Relaxed point defects in SrZn2O3 (Immm)

Each is one defect in a periodic cell, named by the atoms that it adds and removes. Nearby atoms may have rearranged, and its site needn't be the most stable one. Unless it was free, the lattice is the bulk crystal's, which may come from another functional.

One interstitial Co atom (CoO27Sr9Zn18, charge +4, atomic moments summing to 2.9 μB), loosely relaxed in r2SCAN:
55
Lattice="4.9834 6.3905 5.2158 -4.9834 6.3905 5.2158 4.9834 -6.3905 5.2158" pbc="T T T"
Zn 1.661 -2.125 1.934
Zn -1.631 2.145 2.012
Zn 1.661 2.099 1.954
O 1.66 -0.013 2.228
O 0.014 2.112 3.171
Sr 1.662 1.332 4.937
O 3.445 -0.198 5.217
Sr 4.983 2.05 5.221
O -3.319 4.352 5.226
O 0.285 4.469 5.22
O 3.048 4.455 5.226
O 3.341 -4.232 5.264
Sr 5.008 -2.175 5.27
Co 1.655 3.591 6.069
O 0.323 2.431 6.864
O 3.004 2.419 6.872
Zn 3.329 -0.111 7.169
Zn 6.644 0.003 7.171
O 6.641 2.113 7.238
Zn -0.029 8.536 7.227
O 6.645 -2.074 7.315
Zn -0.182 4.405 7.302
Zn 3.518 4.399 7.283
O -0.005 6.402 7.301
O 3.329 6.401 7.298
O 3.341 -2.15 7.44
O 1.658 0.136 8.219
O 4.91 0.171 8.3
O 1.667 4.291 8.328
Zn 1.664 2.148 8.428
O -1.72 4.138 8.399
O 5.044 4.14 8.403
O -1.676 8.501 8.383
O 1.661 8.461 8.36
Zn 5.049 -2.187 8.504
Zn 5.066 2.145 8.504
Zn -1.592 6.329 8.455
Zn 4.912 6.327 8.457
Zn 1.665 6.379 8.488
Sr 0.013 0.065 10.391
Sr 3.314 0.061 10.393
O 1.661 2.093 10.41
O 4.859 6.195 10.435
O 1.66 6.392 10.43
Sr 3.321 8.443 10.439
Sr 6.647 0.232 10.466
O 4.966 2.156 10.479
Sr 3.296 4.215 10.481
Sr 6.646 4.16 10.501
Zn 4.974 6.275 12.385
O 4.964 4.239 12.657
O 3.392 6.564 13.513
Zn 3.256 4.203 13.721
Zn 3.234 8.535 13.723
Zn 6.645 4.203 13.752

One interstitial F atom (FO27Sr9Zn18, charge -1), loosely relaxed in r2SCAN:
55
Lattice="4.9834 6.3905 5.2158 -4.9834 6.3905 5.2158 4.9834 -6.3905 5.2158" pbc="T T T"
Zn -1.655 2.125 1.979
Zn 1.661 2.13 1.99
O 1.661 -0.015 2.1
O 0 2.09 3.153
O -0.592 4.259 5.138
O 3.93 4.259 5.134
Sr 4.983 -2.133 5.229
O 3.312 -0.029 5.218
Sr 1.664 1.947 5.2
F 1.667 4.235 5.928
Zn 3.359 4.248 7.073
Zn -0.027 4.251 7.082
Zn 3.333 -0.021 7.193
Zn 6.646 -0.014 7.202
Zn 6.643 4.253 7.157
Zn -0.011 8.516 7.194
O 3.305 -2.143 7.274
O 0.009 2.125 7.263
O 3.313 2.125 7.265
O 6.645 2.131 7.317
O 0.01 6.376 7.268
O 3.312 6.373 7.267
O 6.646 -2.139 7.396
O 1.659 0.023 8.341
O 1.659 8.477 8.346
O 4.986 0.026 8.364
O -1.657 4.253 8.374
O 4.976 4.252 8.373
O -1.665 8.48 8.369
Zn 4.951 -2.139 8.529
Zn -1.634 2.152 8.456
Zn 1.661 2.197 8.469
Zn 4.957 2.15 8.455
O 1.657 4.25 8.54
Zn 1.663 6.308 8.474
Zn -1.634 6.354 8.453
Zn 4.956 6.356 8.452
Sr 0.044 0.007 10.43
Sr 3.277 0.001 10.43
Sr 6.643 0.147 10.42
O 4.991 2.137 10.435
O 8.298 2.137 10.436
Sr 6.645 4.248 10.433
Sr 3.321 4.259 10.443
O 5 6.362 10.432
Sr 0.045 8.505 10.43
Sr 3.274 8.513 10.43
O 1.669 10.638 10.436
O 1.663 2.143 10.466
O 1.664 6.367 10.467
Zn 4.97 6.371 12.407
O 4.999 4.247 12.487
O 3.319 6.416 13.582
Zn 3.356 4.252 13.746
Zn 6.642 4.251 13.716

One interstitial F atom (FO72Sr24Zn48, charge +1), relaxed in r2SCAN:
145
Lattice="-9.9667 8.5206 0 -9.9667 -8.5206 0 0 8.5206 10.4315" pbc="T T T"
O -11.593 -6.389 0.001
O -8.29 -6.446 0
Sr -6.636 -4.535 0.001
Sr -9.976 -4.336 0.001
Sr -13.256 -4.236 0.001
O -14.894 -2.131 0.001
O -11.533 -2.129 0.001
O -8.522 -2.128 0
O -6.993 -2.129 0.001
F -4.443 -2.135 -0.001
Sr -16.58 -0.041 0
Sr -13.257 -0.024 0.001
Sr -9.976 0.078 0.001
Sr -3.246 0.091 0
Sr -6.638 0.276 0
O -14.876 2.09 0.001
O -11.594 2.129 0.001
O -8.292 2.186 0
O -4.907 2.168 0
Sr -13.214 4.165 0
Sr -9.93 4.297 0.001
Sr -6.613 4.299 0
O -11.499 6.389 0
O -8.214 6.39 0.001
Sr -9.931 8.483 0
Zn -11.62 6.39 1.949
O -8.301 -4.24 2.041
Zn -14.916 -2.131 1.97
Zn -11.586 -2.129 1.963
Zn -5.018 -2.13 2.046
O -4.977 -0.079 2
O -8.301 -0.019 2.043
Zn -18.275 2.098 1.971
Zn -14.91 2.101 1.969
Zn -11.603 2.139 1.973
Zn -1.634 2.121 1.971
Zn -8.308 2.163 1.972
Zn -4.938 2.156 1.969
O -14.945 4.339 2.001
Zn -8.271 6.389 1.965
O -11.612 -4.274 2.075
Zn -8.292 -2.129 2.055
O -14.928 -0.009 2.082
O -11.613 0.015 2.075
O -11.615 4.26 2.07
O -8.284 4.27 2.089
O -4.959 4.268 2.08
O -11.614 8.52 2.069
O -8.285 8.509 2.088
O -13.253 -2.13 3.141
O -6.612 2.104 3.092
O -3.312 2.104 3.138
O -16.582 2.156 3.093
O -13.282 2.156 3.138
O -9.949 6.39 3.134
O -9.967 -2.129 3.179
O -6.651 -2.13 3.241
Zn -6.635 0.001 3.239
Zn -3.317 -0.018 3.245
O -9.944 2.131 3.152
Zn -16.602 4.26 3.239
Zn -13.286 4.278 3.245
O -13.266 6.391 3.158
O -6.615 6.389 3.155
O -9.944 10.65 3.151
Zn -9.948 -4.267 3.257
Zn -16.587 0.001 3.262
Zn -13.258 -0.006 3.261
Zn -9.949 0.009 3.259
Zn -9.962 4.277 3.26
Zn -6.617 4.256 3.262
Zn -3.291 4.267 3.261
Zn -9.963 8.503 3.259
Sr -11.618 -2.131 5.222
Sr -8.3 -2.131 5.243
O -13.293 0.009 5.217
O -9.969 0.005 5.218
O -6.636 0.044 5.214
Sr -14.941 2.13 5.215
Sr -11.619 2.132 5.217
Sr -8.292 2.13 5.216
Sr -4.973 2.128 5.216
O -16.603 4.215 5.214
O -6.637 4.214 5.217
O -13.293 4.252 5.215
O -9.969 4.256 5.217
O -3.326 4.251 5.218
Sr -14.931 6.391 5.24
Sr -11.617 6.39 5.211
Sr -8.3 6.39 5.19
Sr -4.965 6.39 5.192
O -13.292 8.53 5.215
O -9.969 8.525 5.215
O -6.637 8.565 5.217
Sr -11.618 10.651 5.216
Sr -8.292 10.651 5.215
O -9.968 12.777 5.216
Zn -9.963 -0.017 7.174
Zn -16.583 4.256 7.17
Zn -13.257 4.267 7.172
Zn -9.948 4.254 7.176
Zn -6.635 4.258 7.192
Zn -3.318 4.277 7.188
O -6.65 6.391 7.191
Zn -16.586 8.521 7.17
Zn -13.257 8.515 7.172
Zn -9.947 8.528 7.174
Zn -6.635 8.523 7.192
Zn -3.317 8.503 7.187
Zn -9.962 12.797 7.173
O -9.951 -2.131 7.299
O -13.278 2.106 7.293
O -9.944 2.13 7.282
O -6.616 2.154 7.339
O -16.582 6.39 7.277
O -13.253 6.391 7.292
O -9.966 6.391 7.253
O -3.302 6.39 7.276
O -6.613 10.626 7.34
O -13.28 10.675 7.295
O -9.944 10.651 7.28
O -8.285 -0.012 8.344
O -8.283 12.792 8.343
O -11.614 0 8.363
O -11.61 4.248 8.36
O -14.925 4.268 8.352
O -8.299 4.281 8.391
O -4.977 4.336 8.43
Zn -8.291 6.392 8.377
Zn -5.019 6.39 8.384
O -4.976 8.445 8.43
O -14.927 8.512 8.351
O -11.61 8.534 8.359
O -8.299 8.501 8.39
O -11.614 12.78 8.363
Zn -11.6 2.122 8.462
Zn -8.308 2.097 8.461
Zn -18.239 6.389 8.467
Zn -14.916 6.39 8.463
Zn -11.585 6.391 8.47
Zn -1.654 6.389 8.484
Zn -14.909 10.623 8.463
Zn -11.601 10.659 8.461
Zn -8.308 10.684 8.46
Zn -4.937 10.676 8.463

One interstitial F atom (FO72Sr24Zn48, atomic moments summing to 1 μB), relaxed in r2SCAN:
145
Lattice="-9.9667 8.5206 0 -9.9667 -8.5206 0 0 8.5206 10.4315" pbc="T T T"
Sr -9.916 -8.422 0.002
O -11.629 -6.335 0
Sr -6.68 -4.369 0.003
Sr -13.274 -4.202 0.002
Sr -9.99 -4.244 0.001
O -14.847 -2.129 0
O -11.721 -2.13 -0.001
O -8.687 -2.13 0.002
Sr -13.274 -0.057 0.002
Sr -16.577 -0.019 0.001
Sr -9.989 -0.016 0.001
Sr -6.68 0.108 0.003
O -14.929 2.07 0.002
O -11.628 2.075 0
O -4.964 2.191 0.001
Sr -9.915 4.163 0.003
Sr -6.609 4.279 0.001
O -7.925 6.39 0.003
F -3.328 -2.129 0.396
Zn -4.993 -2.13 1.786
Zn -11.617 6.391 1.789
Zn -8.289 -2.131 1.909
Zn -8.31 6.391 1.914
Zn -14.948 -2.129 1.974
Zn -11.612 -2.13 1.973
O -4.969 0.014 2.037
Zn -18.266 2.125 1.972
Zn -14.947 2.102 1.978
Zn -11.619 2.103 1.979
Zn -8.299 2.136 1.973
Zn -4.981 2.158 1.978
Zn -1.653 2.157 1.978
O -14.934 4.246 2.037
O -11.631 4.244 2.038
O -11.631 8.538 2.038
O -8.299 -4.273 2.081
O -11.618 -4.247 2.102
O -14.942 -0.013 2.099
O -11.618 -0.013 2.103
O -8.299 0.013 2.081
O -8.297 4.253 2.084
O -4.975 4.274 2.098
O -8.297 8.528 2.084
O -6.647 -2.13 3.124
O -16.601 2.128 3.15
O -9.954 6.39 3.123
O -13.279 -2.13 3.171
O -9.957 -2.13 3.166
Zn -6.619 -0.023 3.23
Zn -3.318 -0.042 3.223
O -13.283 2.117 3.154
O -9.962 2.132 3.151
O -6.634 2.132 3.15
O -3.317 2.144 3.154
Zn -16.586 4.283 3.23
Zn -13.285 4.303 3.224
Zn -9.978 4.287 3.231
O -13.281 6.391 3.156
O -6.639 6.391 3.169
Zn -9.978 8.495 3.231
O -9.963 10.65 3.151
Zn -9.945 -4.243 3.269
Zn -16.613 -0.02 3.27
Zn -13.281 -0.016 3.284
Zn -9.944 -0.016 3.269
Zn -6.645 4.281 3.27
Zn -3.315 4.277 3.283
Sr -8.291 -2.131 5.209
O -9.962 0.007 5.23
O -6.632 0.002 5.198
Sr -14.944 2.136 5.216
Sr -11.616 2.137 5.216
Sr -8.297 2.131 5.21
Sr -4.977 2.124 5.216
O -13.28 4.244 5.194
O -16.598 4.258 5.198
O -9.962 4.261 5.198
O -6.631 4.251 5.23
Sr -14.942 6.391 5.161
Sr -11.619 6.391 5.16
Sr -8.3 6.39 5.215
O -13.28 8.538 5.193
O -9.962 8.521 5.198
O -6.631 8.53 5.23
Sr -11.616 10.645 5.216
Sr -8.297 10.651 5.21
O -9.961 12.774 5.23
Sr -11.617 -2.13 5.258
O -13.28 -0.027 5.253
O -3.312 4.288 5.253
Sr -4.977 6.391 5.261
Zn -9.97 -0.019 7.194
Zn -16.613 4.285 7.161
Zn -13.281 4.278 7.153
Zn -9.942 4.281 7.161
Zn -6.623 4.275 7.195
Zn -3.316 4.281 7.218
Zn -16.614 8.497 7.161
Zn -13.28 8.503 7.152
Zn -9.941 8.5 7.16
Zn -6.624 8.506 7.194
Zn -3.316 8.5 7.218
Zn -9.97 12.799 7.193
O -9.948 -2.131 7.277
O -13.283 2.142 7.282
O -9.958 2.137 7.275
O -6.636 2.12 7.278
O -16.61 6.391 7.271
O -13.276 6.391 7.255
O -9.948 6.391 7.272
O -6.649 6.391 7.278
O -13.282 10.64 7.283
O -9.957 10.644 7.275
O -6.636 10.661 7.278
O -3.315 6.39 7.443
O -8.3 0.005 8.349
O -14.942 4.277 8.336
O -11.616 4.275 8.33
O -14.942 8.506 8.335
O -11.615 8.506 8.33
O -8.299 12.776 8.349
O -11.623 0.031 8.385
O -4.972 4.23 8.388
O -8.292 4.25 8.352
O -8.292 8.531 8.352
O -4.973 8.55 8.388
O -11.622 12.751 8.386
Zn -8.298 2.126 8.456
Zn -11.614 2.164 8.452
Zn -18.28 6.391 8.521
Zn -14.946 6.392 8.456
Zn -11.608 6.391 8.457
Zn -8.279 6.39 8.526
Zn -14.95 10.615 8.455
Zn -11.613 10.618 8.452
Zn -8.297 10.656 8.457
Zn -4.983 10.686 8.455
Zn -5.03 6.39 8.608
Zn -1.604 6.391 8.604
O -8.297 2.125 10.429
O -5.808 6.39 10.387
Sr -3.319 8.768 10.421
O -8.297 10.657 10.43
Sr -13.284 12.535 10.422
O -10.811 14.911 10.388
